Relaxed surfaces of MnNi2Sn2 (P-3m1)

Miller indices refer to the conventional cell with roughly a = 4.2 Å, c = 5.3 Å. A slab's termination, or an adsorbate's site, needn't be the most stable one. Unless it was free, the lattice is the bulk crystal's, which may come from another functional.

A (0001) slab with O added as an adsorbate (6 Mn, 12 Ni, 1 O and 12 Sn atoms, net moment 0.4 μB), relaxed in r2SCAN with the first 18 atoms held:
31
Lattice="0 7.4391 0 -6.4424 3.7195 0 0 0 22.8718" pbc="T T F"
Sn -4.295 2.48 5.895
Sn 0 2.48 5.895
Sn -2.147 6.199 5.895
Ni -2.147 1.24 6.795
Ni -4.295 4.959 6.795
Ni 0 4.959 6.795
Mn 0 0 7.463
Mn -2.147 3.72 7.463
Mn -4.295 7.439 7.463
Ni -4.295 2.48 8.47
Ni 0 2.48 8.47
Ni -2.147 6.199 8.47
Sn -2.147 1.24 9.27
Sn -4.295 4.959 9.27
Sn 0 4.959 9.27
Sn -4.295 2.48 11.101
Sn 0 2.48 11.101
Sn -2.147 6.199 11.101
Ni 0 4.952 11.927
Ni -4.278 4.964 11.99
Ni -2.165 8.684 11.99
Mn -2.149 3.738 12.847
Mn -4.293 7.458 12.847
Mn 0 0.073 12.961
Ni 0 2.723 13.534
Ni -4.251 2.506 13.568
Ni -2.192 6.225 13.568
Sn 0 5.09 14.509
O 0 1.216 14.659
Sn -4.198 4.871 14.667
Sn -2.245 8.59 14.667

A (0001) slab (6 Mn, 12 Ni and 12 Sn atoms), relaxed in r2SCAN with the first 18 atoms held:
30
Lattice="0 7.4391 0 -6.4424 3.7195 0 0 0 22.8718" pbc="T T F"
Sn -4.295 2.48 5.895
Sn 0 2.48 5.895
Sn -2.147 6.199 5.895
Ni -2.147 1.24 6.795
Ni -4.295 4.959 6.795
Ni 0 4.959 6.795
Mn 0 0 7.463
Mn -2.147 3.72 7.463
Mn -4.295 7.439 7.463
Ni -4.295 2.48 8.47
Ni 0 2.48 8.47
Ni -2.147 6.199 8.47
Sn -2.147 1.24 9.27
Sn -4.295 4.959 9.27
Sn 0 4.959 9.27
Sn -4.295 2.48 11.101
Sn 0 2.48 11.101
Sn -2.147 6.199 11.101
Ni -2.147 1.242 11.902
Ni -4.295 4.962 11.902
Ni 0 4.962 11.903
Mn 0 0.013 12.909
Mn -2.147 3.732 12.905
Mn -4.296 7.451 12.905
Ni -4.294 2.494 13.576
Ni 0 2.495 13.577
Ni -2.148 6.214 13.576
Sn -2.148 1.254 14.49
Sn -4.294 4.974 14.49
Sn 0 4.976 14.488
